Relaxed structures: MoIr8

In MoIr8, every Ir atom was replaced by Cu, Ru or Au. Each began in the structure of MoIr8, and the atoms and the lattice relaxed within its symmetry.

MoIr8 (I4/mmm), relaxed in PBEsol:
{"group": "I4/mmm", "cell": {"a": 8.147, "c": 3.834}, "sites": [["Ir", "8h", 0.1633, 0.1633, 0.5], ["Ir", "8i", 0, 0.3318, 0], ["Mo", "2a", 0, 0, 0]]}

MoRu8 (I4/mmm), relaxed in PBEsol:
{"group": "I4/mmm", "cell": {"a": 8.042, "c": 3.784}, "sites": [["Mo", "2a", 0, 0, 0], ["Ru", "8h", 0.1683, 0.1683, 0.5], ["Ru", "8i", 0, 0.3345, 0]]}

MoAu8 (I4/mmm), spin-polarized, relaxed in PBEsol:
{"group": "I4/mmm", "cell": {"a": 8.807, "c": 3.928}, "sites": [["Au", "8h", 0.163, 0.163, 0.5], ["Au", "8i", 0, 0.3304, 0], ["Mo", "2a", 0, 0, 0]]}

MoAu8 (I4/mmm), held on the lattice of MoIr8, spin-polarized, relaxed in PBEsol:
{"group": "I4/mmm", "cell": {"a": 8.147, "c": 3.834}, "sites": [["Au", "8h", 0.1645, 0.1645, 0.5], ["Au", "8i", 0, 0.3314, 0], ["Mo", "2a", 0, 0, 0]]}
